Relaxed point defects in InBi3Te6 (Cm)

Each is one defect in a periodic cell, named by the atoms that it adds and removes. Nearby atoms may have rearranged, and its site needn't be the most stable one. Unless it was free, the lattice is the bulk crystal's, which may come from another functional.

One Te vacancy (Bi18In6Te35), relaxed in r2SCAN+rVV10:
59
Lattice="0 13.0659 0 -9.5586 -19.5988 -7.4874 -1.8204 0 14.9646" pbc="T T T"
Bi -7.644 -13.065 -5.95
Bi -7.8 -8.783 -5.994
Bi -7.8 -4.282 -5.994
Te -6.245 -10.849 -4.431
Te -6.245 -2.216 -4.431
Te -10.005 -17.398 -3.621
Te -9.947 -13.065 -3.596
Te -10.005 -8.733 -3.621
In -7.41 -6.532 -2.974
In -8.198 -15.269 -2.212
In -8.198 -10.862 -2.212
Bi -1.926 -2.126 -1.472
Bi -1.926 2.127 -1.472
Bi -2.011 6.533 -1.438
Te -6.778 -8.691 -0.902
Te -6.778 -4.373 -0.902
Te -6.813 0 -0.857
Te -10.463 -15.241 -0.022
Te -10.463 -10.889 -0.022
Te -3.931 -6.532 0.871
Te -3.899 -2.179 0.876
Te -3.899 2.18 0.876
Bi -8.629 -13.065 1.525
Bi -8.615 -8.675 1.454
Bi -8.615 -4.39 1.454
Bi -2.337 0 2.314
Bi -2.312 4.32 2.33
Bi -2.312 8.747 2.33
Te -7.144 -10.873 2.99
Te -7.167 -6.532 3.017
Te -7.144 -2.192 2.99
Te -10.865 -17.412 3.88
Te -10.848 -13.065 3.94
Te -10.865 -8.719 3.88
Te -4.342 -4.361 4.567
Te -4.346 0 4.589
Te -4.342 4.362 4.567
In -9.038 -15.233 5.193
In -9.038 -10.898 5.193
In -9.111 -6.532 5.223
Bi -2.774 -2.18 6.022
Bi -2.774 2.181 6.022
Bi -2.767 6.533 6.011
Te -7.717 -8.7 6.628
Te -7.717 -4.365 6.628
Te -7.65 0 6.623
Te -11.246 -15.31 7.502
Te -11.246 -10.821 7.502
Te -0.948 0 7.475
Te -4.788 -6.532 8.358
Te -4.775 -2.188 8.366
Te -4.775 2.189 8.366
Bi -3.113 0 9.688
Bi -3.201 4.366 9.756
Bi -3.201 8.701 9.756
Te -5.276 -4.406 12.033
Te -5.278 0 12.046
Te -5.276 4.407 12.033
Te -1.854 0 14.907
